Relaxed structures from a DFT study of Mo on Al's site in Al2O3 (R-3c)

They can include metastable forms and reference structures, such as a clean host or a free molecule. Learned potentials proposed many of the starting structures, and made any amorphous part.

A periodic cell (Al75MoO114, charge +1, net moment 2 μB), relaxed in DD-r2SCAN (32.2% exact exchange):
190
Lattice="4.7188 10.8976 -4.2966 7.0782 -9.5354 -4.2966 -11.797 -1.3622 -4.2966" pbc="T T T"
O -0.724 -1.474 -11.816
O 1.636 0.112 -11.819
O -0.913 1.362 -11.818
Al -0.002 -0.002 -10.983
Al 0.003 -2.725 -10.502
Al -2.361 1.362 -10.502
Al 2.359 1.362 -10.507
O -1.631 -5.332 -9.664
O -3.802 -4.087 -9.668
O 0.915 -4.086 -9.664
O -1.635 -2.833 -9.669
O 3.083 -2.835 -9.669
O -3.998 -1.253 -9.67
O 0.722 -1.251 -9.671
O 5.442 -1.253 -9.669
O -1.447 -0.001 -9.669
O 3.273 0 -9.67
O -3.998 1.25 -9.666
O 0.723 1.252 -9.67
O 5.441 1.251 -9.671
O -1.638 2.834 -9.669
O 3.081 2.834 -9.67
O -3.804 4.082 -9.664
O 0.914 4.086 -9.671
O -1.637 5.336 -9.664
Al -4.723 -5.443 -8.825
Al 0.004 -5.443 -8.824
Al -2.361 -1.364 -8.836
Al 2.36 -1.366 -8.847
Al 7.08 -1.362 -8.836
Al -4.715 2.724 -8.828
Al -0.004 2.725 -8.847
Al 4.721 2.727 -8.847
Al -2.356 6.804 -8.824
Al -2.36 -4.087 -8.354
Al 2.357 -4.087 -8.355
Al -4.708 0.007 -8.353
Al -0.012 -0.003 -8.366
Al 4.726 -0.009 -8.366
Al 9.437 0 -8.354
Al -2.359 4.088 -8.355
Al 2.362 4.097 -8.366
Al -4.72 -8.169 -8.34
Al -4.723 8.17 -8.34
O -0.916 -9.537 -7.522
O -3.081 -8.284 -7.522
O -5.445 -6.701 -7.513
O -0.724 -6.702 -7.521
O -3.274 -5.447 -7.519
O 1.445 -5.448 -7.517
O -5.445 -4.199 -7.518
O -0.724 -4.198 -7.518
O 3.99 -4.193 -7.517
O -3.079 -2.616 -7.521
O 1.631 -2.615 -7.52
O 6.355 -2.612 -7.522
O -5.611 -1.375 -7.522
O -0.915 -1.362 -7.52
O 3.803 -1.367 -7.525
O 8.524 -1.359 -7.521
O -3.081 -0.111 -7.522
O 1.634 -0.116 -7.532
O 6.355 -0.111 -7.52
O -5.429 1.479 -7.513
O -0.726 1.476 -7.525
O 4.002 1.473 -7.532
O 8.716 1.472 -7.518
O -3.268 2.727 -7.517
O 1.442 2.729 -7.532
O 6.167 2.72 -7.52
O -5.439 3.976 -7.515
O -0.721 3.981 -7.52
O 4 3.977 -7.525
O 8.714 3.975 -7.517
O -7.798 5.557 -7.518
O -3.081 5.559 -7.517
O 1.637 5.559 -7.52
O -5.632 6.808 -7.513
O -0.915 6.812 -7.518
O -3.083 8.064 -7.521
Al 2.359 1.362 -6.792
Al -7.079 -6.814 -6.68
Al -2.36 -6.808 -6.686
Al 2.357 -6.81 -6.68
Al -4.708 -2.737 -6.681
Al -0.01 -2.728 -6.685
Al 4.722 -2.726 -6.687
Al 9.442 -2.709 -6.681
Al -2.363 1.36 -6.687
Al 7.085 1.356 -6.685
Al -4.717 5.45 -6.68
Al 0.001 5.458 -6.685
Al 4.718 5.452 -6.687
Al -2.357 9.534 -6.686
Al -7.04 1.407 -6.647
Al 2.358 -9.533 -6.205
Al -4.721 -5.452 -6.205
Al 0 -5.448 -6.206
Al 4.702 -5.439 -6.203
Al -7.049 -1.371 -6.18
Al -2.37 -1.369 -6.216
Al 2.353 -1.393 -6.231
Al 7.089 -1.368 -6.216
Al -4.702 2.733 -6.203
Al -0.023 2.745 -6.231
Al 4.748 2.734 -6.231
Al -9.445 2.754 -6.18
Al -2.359 6.81 -6.206
Al 2.358 6.823 -6.216
Al 7.077 6.792 -6.203
O 3.08 -8.062 -5.367
O 0.913 -6.81 -5.372
O 5.622 -6.809 -5.367
O -1.637 -5.558 -5.373
O 3.077 -5.558 -5.367
O 7.791 -5.554 -5.355
O -8.712 -3.986 -5.367
O -3.996 -3.979 -5.372
O 0.722 -3.975 -5.369
O 5.437 -3.978 -5.368
O -6.161 -2.733 -5.367
O -1.446 -2.723 -5.374
O 3.272 -2.725 -5.368
O -8.712 -1.47 -5.383
O -3.998 -1.475 -5.371
O 0.725 -1.469 -5.368
O 5.456 -1.49 -5.378
O -6.346 0.116 -5.355
O -1.659 0.106 -5.378
O 3.128 0.089 -5.416
O 0.872 1.333 -5.416
O -8.528 1.364 -5.383
O -3.804 1.366 -5.368
O 5.628 1.362 -5.368
O -6.349 2.622 -5.367
O -1.637 2.615 -5.368
O 3.077 2.664 -5.416
O -3.993 4.2 -5.367
O 0.724 4.193 -5.368
O 5.442 4.196 -5.368
O -1.444 5.448 -5.369
O 3.28 5.47 -5.378
O 0.724 6.7 -5.374
O 5.444 6.698 -5.368
O 3.081 8.286 -5.371
O 0.911 9.536 -5.372
Al 4.711 -8.173 -4.527
Al -2.361 -4.085 -4.539
Al 2.356 -4.09 -4.531
Al -9.438 0 -4.528
Al -4.712 0 -4.528
Al -0.071 -0.043 -4.541
Al 4.791 -0.039 -4.541
Al -2.361 4.091 -4.531
Al 2.357 4.169 -4.541
Al 4.715 8.166 -4.528
Al 2.36 -6.812 -4.058
Al -4.719 -2.725 -4.058
Al 0 -2.737 -4.056
Al 4.716 -2.738 -4.058
Al -2.37 1.371 -4.058
Al -0.012 5.455 -4.056
Al 4.731 5.453 -4.058
Al -7.074 1.36 -4.043
Mo 2.359 1.362 -4.04
O 1.636 -5.345 -3.22
O -0.916 -4.088 -3.225
O 3.803 -4.09 -3.218
O -3.086 -2.837 -3.224
O 1.636 -2.85 -3.216
O -5.44 -1.252 -3.222
O -0.745 -1.265 -3.225
O 3.998 -1.241 -3.231
O 1.404 -0.099 -3.182
O -3.274 0.004 -3.221
O -0.715 1.244 -3.231
O -5.44 1.254 -3.217
O 4.102 1.265 -3.182
O -3.084 2.838 -3.218
O 1.571 2.92 -3.182
O -0.927 4.094 -3.216
O 3.794 4.083 -3.231
O 1.636 5.363 -3.225
Al -2.376 -1.366 -2.385
Al 2.379 -1.418 -2.351
Al -0.058 2.735 -2.351
Al -0.023 -0.022 -1.884
O 0.914 -1.373 -1.059
O -1.646 -0.109 -1.071
O 0.723 1.468 -1.087

A periodic cell (Al75MoO114, net moment 3 μB), relaxed in DD-r2SCAN (32.2% exact exchange):
190
Lattice="4.7188 10.8976 -4.2966 7.0782 -9.5354 -4.2966 -11.797 -1.3622 -4.2966" pbc="T T T"
O -0.727 -1.474 -11.811
O 1.635 0.112 -11.82
O -0.913 1.364 -11.819
Al -0.002 -0.001 -10.983
Al 0.004 -2.725 -10.501
Al -2.359 1.362 -10.504
Al 2.359 1.362 -10.513
O -1.635 -5.333 -9.663
O -3.803 -4.081 -9.662
O 0.914 -4.088 -9.664
O -1.633 -2.833 -9.667
O 3.08 -2.837 -9.672
O -3.991 -1.251 -9.673
O 0.722 -1.252 -9.672
O 5.442 -1.251 -9.672
O -1.446 -0.001 -9.672
O 3.273 0 -9.676
O -3.992 1.253 -9.666
O 0.722 1.251 -9.676
O 5.441 1.252 -9.672
O -1.638 2.836 -9.672
O 3.081 2.835 -9.676
O -3.804 4.083 -9.665
O 0.913 4.086 -9.672
O -1.639 5.339 -9.664
Al -4.725 -5.438 -8.821
Al 0.001 -5.448 -8.828
Al -2.358 -1.363 -8.833
Al 2.36 -1.363 -8.844
Al 7.077 -1.361 -8.833
Al -4.714 2.723 -8.828
Al -0.002 2.723 -8.844
Al 4.718 2.726 -8.844
Al -2.36 6.809 -8.827
Al -2.358 -4.088 -8.355
Al 2.356 -4.087 -8.356
Al -4.711 0.001 -8.352
Al -0.005 0 -8.362
Al 4.72 -0.005 -8.362
Al 9.437 0.002 -8.355
Al -2.359 4.089 -8.356
Al 2.362 4.09 -8.362
Al -4.718 -8.165 -8.348
Al -4.727 8.17 -8.348
O -0.915 -9.538 -7.523
O -3.08 -8.284 -7.523
O -5.447 -6.7 -7.509
O -0.722 -6.703 -7.522
O -3.273 -5.445 -7.514
O 1.445 -5.449 -7.518
O -5.445 -4.202 -7.515
O -0.722 -4.199 -7.519
O 3.988 -4.194 -7.518
O -3.073 -2.618 -7.518
O 1.631 -2.618 -7.523
O 6.355 -2.611 -7.521
O -5.587 -1.391 -7.526
O -0.913 -1.361 -7.521
O 3.807 -1.378 -7.541
O 8.522 -1.352 -7.518
O -3.079 -0.112 -7.521
O 1.638 -0.117 -7.54
O 6.353 -0.11 -7.521
O -5.42 1.481 -7.513
O -0.738 1.477 -7.541
O 4 1.477 -7.54
O 8.715 1.475 -7.519
O -3.267 2.729 -7.518
O 1.438 2.726 -7.54
O 6.169 2.722 -7.523
O -5.439 3.977 -7.517
O -0.724 3.982 -7.523
O 4.007 3.986 -7.541
O 8.714 3.976 -7.518
O -7.796 5.559 -7.515
O -3.083 5.559 -7.518
O 1.636 5.557 -7.521
O -5.631 6.806 -7.509
O -0.917 6.811 -7.519
O -3.085 8.063 -7.522
Al -7.08 -6.813 -6.681
Al -2.36 -6.81 -6.687
Al 2.358 -6.81 -6.681
Al -4.705 -2.738 -6.681
Al -0.006 -2.727 -6.682
Al 4.721 -2.725 -6.686
Al 9.441 -2.705 -6.681
Al -7.047 1.388 -6.66
Al -2.362 1.36 -6.686
Al 2.359 1.362 -6.743
Al 7.082 1.359 -6.682
Al -4.718 5.448 -6.681
Al 0 5.454 -6.682
Al 4.717 5.451 -6.686
Al -2.359 9.535 -6.687
Al 2.357 -9.531 -6.205
Al -4.722 -5.453 -6.205
Al 0 -5.45 -6.207
Al 4.707 -5.44 -6.205
Al -7.05 -1.36 -6.19
Al -2.365 -1.368 -6.211
Al 2.359 -1.387 -6.229
Al 7.085 -1.364 -6.211
Al -9.455 2.748 -6.19
Al -4.706 2.729 -6.205
Al -0.022 2.737 -6.229
Al 4.74 2.736 -6.229
Al -2.361 6.811 -6.207
Al 2.357 6.817 -6.211
Al 7.075 6.796 -6.205
O 3.153 0.059 -5.451
O 0.833 1.325 -5.451
O 3.09 2.702 -5.451
O 3.083 -8.062 -5.367
O 0.915 -6.811 -5.375
O 5.623 -6.807 -5.368
O -1.638 -5.559 -5.375
O 3.078 -5.559 -5.369
O -8.715 -3.986 -5.368
O -3.997 -3.981 -5.371
O 0.721 -3.981 -5.37
O 5.437 -3.976 -5.367
O -6.161 -2.73 -5.367
O -1.448 -2.73 -5.377
O 3.271 -2.733 -5.373
O -8.715 -1.475 -5.38
O -3.993 -1.478 -5.365
O 0.721 -1.48 -5.375
O 5.455 -1.487 -5.374
O -1.657 0.105 -5.374
O -8.522 1.364 -5.38
O -3.803 1.365 -5.367
O 5.639 1.365 -5.375
O -6.348 2.619 -5.368
O -1.643 2.619 -5.373
O -3.995 4.2 -5.369
O 0.716 4.201 -5.375
O 5.449 4.2 -5.373
O -1.449 5.452 -5.37
O 3.278 5.468 -5.374
O 0.719 6.705 -5.377
O 5.443 6.697 -5.367
O 3.075 8.282 -5.365
O 0.91 9.537 -5.371
O 7.787 -5.542 -5.338
O -6.334 0.113 -5.338
Al 4.716 -8.172 -4.531
Al -2.361 -4.088 -4.536
Al 2.355 -4.091 -4.531
Al -9.438 0 -4.545
Al -4.707 -0.001 -4.525
Al -0.045 -0.034 -4.533
Al 4.769 -0.022 -4.533
Al -2.361 4.091 -4.531
Al 2.352 4.142 -4.533
Al 4.712 8.163 -4.525
Al 2.36 -6.813 -4.059
Al -4.722 -2.726 -4.058
Al -0.004 -2.732 -4.056
Al 4.714 -2.731 -4.059
Al -7.072 1.357 -4.051
Al -2.363 1.368 -4.059
Mo 2.359 1.362 -4.057
Al 4.725 5.448 -4.059
Al -0.005 5.455 -4.056
O 1.637 -5.347 -3.221
O -0.918 -4.089 -3.225
O 3.804 -4.09 -3.22
O 1.633 -2.858 -3.216
O -3.091 -2.842 -3.221
O -5.439 -1.255 -3.218
O -0.771 -1.278 -3.23
O 3.997 -1.251 -3.227
O 1.35 -0.145 -3.169
O -3.277 0.005 -3.219
O 4.168 1.242 -3.169
O -5.439 1.255 -3.212
O -0.723 1.25 -3.227
O -3.085 2.837 -3.22
O 1.558 2.989 -3.169
O -0.933 4.101 -3.216
O 3.803 4.087 -3.227
O 1.638 5.393 -3.23
Al -2.379 -1.368 -2.385
Al 2.365 -1.403 -2.363
Al -0.039 2.739 -2.363
Al -0.012 -0.026 -1.894
O -1.643 -0.111 -1.07
O 0.72 1.473 -1.084
O 0.905 -1.383 -1.042

A periodic cell (Al75MoO114, charge -1, net moment 2 μB), relaxed in DD-r2SCAN (32.2% exact exchange):
190
Lattice="4.7188 10.8976 -4.2966 7.0782 -9.5354 -4.2966 -11.797 -1.3622 -4.2966" pbc="T T T"
O -0.729 -1.473 -11.807
O 1.634 0.112 -11.821
O -0.914 1.365 -11.819
Al 0 0 -10.981
Al 0.006 -2.723 -10.501
Al -2.357 1.363 -10.505
Al 2.359 1.362 -10.521
O -1.636 -5.332 -9.662
O -3.802 -4.078 -9.657
O 0.912 -4.089 -9.664
O -1.631 -2.831 -9.666
O 3.077 -2.838 -9.676
O -3.985 -1.251 -9.676
O 0.724 -1.252 -9.671
O 5.442 -1.25 -9.675
O -1.445 -0.002 -9.675
O 3.273 0.001 -9.68
O -3.987 1.255 -9.667
O 0.723 1.251 -9.68
O 5.44 1.253 -9.671
O -1.637 2.84 -9.676
O 3.08 2.834 -9.68
O -3.802 4.087 -9.667
O 0.912 4.085 -9.671
O -1.638 5.341 -9.664
Al 0 -5.452 -8.83
Al -4.724 -5.438 -8.82
Al -2.356 -1.359 -8.83
Al 2.362 -1.359 -8.841
Al 7.073 -1.36 -8.83
Al -4.712 2.724 -8.828
Al 0.001 2.72 -8.841
Al 4.714 2.725 -8.841
Al -2.363 6.812 -8.83
Al -4.716 -8.165 -8.356
Al -2.356 -4.089 -8.355
Al 2.356 -4.088 -8.358
Al -4.719 -0.004 -8.351
Al 0.004 0.006 -8.353
Al 4.711 0.001 -8.353
Al 9.437 0.004 -8.355
Al -2.359 4.089 -8.358
Al 2.362 4.079 -8.353
Al -4.729 8.172 -8.356
O 3.814 -1.398 -7.564
O -0.759 1.482 -7.564
O 4.022 4.002 -7.564
O -0.915 -9.539 -7.525
O -3.08 -8.283 -7.525
O -5.446 -6.702 -7.507
O -0.721 -6.703 -7.522
O -3.271 -5.444 -7.511
O 1.446 -5.45 -7.52
O -5.442 -4.207 -7.513
O -0.72 -4.199 -7.52
O 3.987 -4.197 -7.52
O -3.068 -2.62 -7.515
O 1.63 -2.623 -7.525
O 6.357 -2.612 -7.522
O -5.57 -1.404 -7.528
O -0.912 -1.359 -7.52
O 8.521 -1.347 -7.515
O -3.082 -0.114 -7.522
O 1.644 -0.118 -7.537
O 6.351 -0.11 -7.52
O -5.418 1.485 -7.514
O 3.998 1.483 -7.537
O 8.715 1.476 -7.52
O -3.269 2.732 -7.52
O 1.435 2.721 -7.537
O 6.175 2.723 -7.525
O -5.439 3.981 -7.519
O -0.728 3.986 -7.525
O 8.715 3.977 -7.52
O -7.793 5.564 -7.513
O -3.084 5.559 -7.52
O 1.638 5.555 -7.52
O -5.63 6.808 -7.507
O -0.918 6.809 -7.52
O -3.085 8.062 -7.522
Al -7.079 -6.812 -6.682
Al -2.36 -6.812 -6.684
Al 2.358 -6.81 -6.682
Al -4.702 -2.741 -6.681
Al -0.005 -2.727 -6.679
Al 4.724 -2.727 -6.686
Al 9.442 -2.702 -6.681
Al -7.061 1.374 -6.676
Al -2.364 1.358 -6.686
Al 2.359 1.362 -6.651
Al 7.082 1.359 -6.679
Al -4.718 5.449 -6.682
Al 0 5.453 -6.679
Al 4.717 5.454 -6.686
Al -2.361 9.535 -6.684
Al 2.354 -9.531 -6.204
Al -4.721 -5.455 -6.204
Al -0.001 -5.452 -6.208
Al 4.713 -5.444 -6.208
Al -7.051 -1.354 -6.2
Al -2.363 -1.367 -6.206
Al 2.362 -1.395 -6.233
Al 7.083 -1.363 -6.206
Al -9.459 2.744 -6.2
Al -4.712 2.727 -6.208
Al -0.03 2.737 -6.233
Al 4.745 2.743 -6.233
Al -2.362 6.813 -6.208
Al 2.357 6.815 -6.206
Al 7.076 6.804 -6.208
O 3.203 -0.007 -5.491
O 0.751 1.315 -5.491
O 3.122 2.778 -5.491
O 3.085 -8.063 -5.368
O 0.918 -6.814 -5.38
O 5.625 -6.806 -5.369
O -1.64 -5.56 -5.378
O 3.08 -5.562 -5.37
O -8.716 -3.985 -5.369
O -3.996 -3.983 -5.369
O 0.72 -3.986 -5.37
O 5.441 -3.98 -5.368
O -6.16 -2.729 -5.366
O -1.451 -2.735 -5.379
O 3.274 -2.748 -5.38
O -8.714 -1.482 -5.377
O -3.991 -1.481 -5.36
O 0.718 -1.49 -5.378
O 5.462 -1.493 -5.369
O -1.665 0.102 -5.369
O -8.518 1.368 -5.377
O -3.808 1.364 -5.368
O 5.649 1.367 -5.378
O -6.348 2.618 -5.369
O -1.658 2.625 -5.38
O -3.998 4.199 -5.37
O 0.709 4.209 -5.378
O 5.461 4.21 -5.38
O -1.453 5.455 -5.37
O 3.279 5.477 -5.369
O 0.716 6.71 -5.379
O 5.444 6.702 -5.368
O 3.072 8.282 -5.36
O 0.907 9.538 -5.369
O 7.787 -5.537 -5.329
O -6.33 0.111 -5.329
Al -9.438 0 -4.568
Al 4.721 -8.172 -4.534
Al -2.359 -4.092 -4.533
Al 2.355 -4.093 -4.532
Al -4.708 -0.002 -4.523
Al -0.024 -0.019 -4.528
Al 4.746 -0.011 -4.528
Al -2.363 4.092 -4.532
Al 2.354 4.116 -4.528
Al 4.711 8.164 -4.523
Al 2.361 -6.813 -4.062
Al -4.723 -2.727 -4.058
Al -0.004 -2.723 -4.055
Al 4.716 -2.727 -4.062
Al -7.073 1.355 -4.059
Al -2.361 1.365 -4.062
Mo 2.359 1.362 -4.13
Al 4.722 5.448 -4.062
Al 0.002 5.45 -4.055
O 1.64 -5.346 -3.223
O -0.917 -4.086 -3.225
O 3.807 -4.092 -3.222
O 1.635 -2.862 -3.218
O -3.095 -2.845 -3.219
O -5.439 -1.257 -3.214
O -0.791 -1.286 -3.231
O 4.001 -1.264 -3.221
O 1.319 -0.171 -3.169
O -3.282 0.005 -3.217
O 4.207 1.228 -3.169
O -5.441 1.256 -3.211
O -0.736 1.252 -3.221
O -3.089 2.835 -3.222
O 1.551 3.029 -3.169
O -0.937 4.101 -3.218
O 3.811 4.097 -3.221
O 1.64 5.414 -3.231
Al -2.382 -1.369 -2.384
Al 2.36 -1.383 -2.379
Al -0.019 2.733 -2.379
Al -0.007 -0.028 -1.904
O -1.643 -0.113 -1.069
O 0.714 1.475 -1.081
O 0.901 -1.386 -1.033

A periodic cell (Al75MoO114, charge +1, net moment 2 μB), relaxed in r2SCAN:
190
Lattice="4.7594 10.9914 -4.332 7.1392 -9.6175 -4.332 -11.8986 -1.3739 -4.332" pbc="T T T"
O -0.73 -1.487 -11.913
O 1.65 0.113 -11.916
O -0.921 1.374 -11.915
Al -0.002 -0.002 -11.076
Al 0.003 -2.748 -10.586
Al -2.382 1.374 -10.586
Al 2.379 1.374 -10.591
O -4.032 -1.264 -9.75
O 0.728 -1.262 -9.751
O 5.487 1.261 -9.751
O 0.923 4.122 -9.751
O -1.645 -5.377 -9.743
O -3.835 -4.123 -9.747
O 0.923 -4.121 -9.743
O -1.65 -2.858 -9.748
O 3.109 -2.86 -9.748
O 5.489 -1.263 -9.749
O -1.459 -0.001 -9.749
O 3.301 0 -9.75
O -4.032 1.261 -9.745
O 0.729 1.262 -9.75
O -1.652 2.858 -9.748
O 3.108 2.859 -9.75
O -3.836 4.117 -9.743
O -1.651 5.382 -9.743
Al -4.764 -5.49 -8.899
Al 0.004 -5.489 -8.898
Al -2.381 -1.376 -8.911
Al 2.38 -1.377 -8.923
Al 7.141 -1.374 -8.911
Al -4.756 2.747 -8.902
Al -0.004 2.749 -8.923
Al 4.762 2.75 -8.923
Al -2.377 6.863 -8.898
Al -4.76 -8.239 -8.406
Al -2.38 -4.122 -8.421
Al 2.378 -4.122 -8.421
Al -4.75 0.007 -8.419
Al -0.012 -0.003 -8.432
Al 4.767 -0.009 -8.432
Al 9.519 0 -8.421
Al -2.38 4.123 -8.421
Al 2.383 4.133 -8.432
Al -4.764 8.241 -8.406
O -0.924 -9.619 -7.584
O -3.107 -8.356 -7.584
O -5.492 -6.758 -7.575
O -0.73 -6.759 -7.583
O -3.303 -5.494 -7.581
O 1.457 -5.494 -7.578
O -5.492 -4.235 -7.58
O -0.73 -4.235 -7.58
O 4.025 -4.23 -7.578
O -3.106 -2.639 -7.583
O 1.644 -2.637 -7.582
O 6.41 -2.635 -7.584
O -5.661 -1.386 -7.583
O -0.923 -1.373 -7.581
O 3.836 -1.379 -7.588
O 8.597 -1.371 -7.583
O -3.108 -0.112 -7.584
O 1.647 -0.117 -7.594
O 6.409 -0.112 -7.581
O -5.476 1.492 -7.575
O -0.733 1.489 -7.588
O 4.036 1.485 -7.594
O 8.791 1.485 -7.58
O 6.22 2.743 -7.582
O -3.296 2.751 -7.578
O 1.454 2.753 -7.594
O -5.485 4.01 -7.577
O -0.726 4.016 -7.582
O 4.035 4.011 -7.588
O 8.789 4.009 -7.579
O -7.865 5.605 -7.58
O -3.107 5.607 -7.579
O 1.651 5.607 -7.581
O -5.68 6.867 -7.575
O -0.923 6.871 -7.58
O -3.11 8.133 -7.583
Al 2.379 1.374 -6.848
Al -7.139 -6.872 -6.737
Al -2.381 -6.867 -6.744
Al 2.377 -6.869 -6.737
Al -4.749 -2.76 -6.739
Al -0.01 -2.752 -6.742
Al 4.762 -2.75 -6.744
Al 9.524 -2.732 -6.739
Al -7.102 1.421 -6.704
Al -2.383 1.372 -6.744
Al 7.147 1.367 -6.742
Al -4.758 5.497 -6.737
Al 0.002 5.506 -6.742
Al 4.759 5.499 -6.744
Al -2.378 9.616 -6.744
Al 2.378 -9.615 -6.254
Al -4.762 -5.498 -6.254
Al 0 -5.495 -6.254
Al 4.743 -5.486 -6.252
Al -2.39 -1.381 -6.265
Al 2.372 -1.406 -6.281
Al 7.15 -1.38 -6.265
Al -4.743 2.757 -6.252
Al -0.024 2.77 -6.281
Al 4.79 2.757 -6.281
Al -2.379 6.868 -6.254
Al 2.379 6.882 -6.265
Al 7.138 6.85 -6.252
Al -7.109 -1.384 -6.228
Al -9.526 2.779 -6.228
O 3.156 0.087 -5.464
O 0.876 1.345 -5.465
O 3.106 2.69 -5.465
O 3.106 -8.132 -5.411
O 0.922 -6.869 -5.416
O 5.67 -6.868 -5.412
O -1.651 -5.606 -5.417
O 3.103 -5.606 -5.411
O 7.859 -5.602 -5.4
O -8.787 -4.021 -5.412
O -4.03 -4.013 -5.416
O 0.728 -4.009 -5.413
O 5.484 -4.012 -5.412
O -6.214 -2.757 -5.411
O -1.458 -2.746 -5.418
O 3.3 -2.749 -5.413
O -8.786 -1.484 -5.427
O -4.033 -1.488 -5.415
O 0.731 -1.481 -5.411
O 5.502 -1.502 -5.422
O -6.402 0.117 -5.4
O -1.673 0.107 -5.422
O -8.601 1.377 -5.427
O -3.837 1.378 -5.412
O 5.676 1.374 -5.411
O -6.404 2.645 -5.412
O -1.651 2.637 -5.413
O -4.028 4.237 -5.411
O 0.731 4.229 -5.411
O 5.489 4.232 -5.413
O -1.456 5.495 -5.413
O 3.309 5.516 -5.422
O 0.73 6.757 -5.418
O 5.491 6.755 -5.412
O 3.107 8.358 -5.415
O 0.919 9.618 -5.416
Al 4.751 -8.243 -4.566
Al -2.381 -4.12 -4.579
Al 2.377 -4.125 -4.57
Al -9.519 0 -4.569
Al -4.753 0 -4.567
Al -0.069 -0.041 -4.58
Al 4.829 -0.04 -4.58
Al -2.382 4.126 -4.57
Al 2.379 4.202 -4.58
Al 4.756 8.237 -4.568
Al 2.381 -6.871 -4.089
Al 0 -2.76 -4.087
Al 4.757 -2.762 -4.09
Al -4.76 -2.748 -4.089
Al -7.135 1.372 -4.074
Al -2.391 1.382 -4.09
Mo 2.379 1.374 -4.074
Al -0.011 5.501 -4.087
Al 4.772 5.501 -4.09
O -0.923 -4.123 -3.252
O -3.112 -2.861 -3.251
O -0.75 -1.275 -3.252
O 4.034 -1.252 -3.257
O -0.722 1.254 -3.257
O 3.826 4.119 -3.257
O 1.651 5.408 -3.252
O 1.65 -5.391 -3.246
O 3.836 -4.125 -3.245
O 1.65 -2.874 -3.243
O -5.487 -1.263 -3.249
O 1.417 -0.1 -3.206
O -3.302 0.003 -3.248
O -5.487 1.265 -3.243
O 4.137 1.277 -3.206
O -3.111 2.862 -3.245
O 1.584 2.944 -3.206
O -0.935 4.129 -3.243
Al -2.396 -1.377 -2.407
Al 2.401 -1.43 -2.372
Al -0.06 2.756 -2.372
Al -0.024 -0.022 -1.896
O 0.922 -1.384 -1.068
O -1.661 -0.11 -1.079
O 0.728 1.48 -1.095
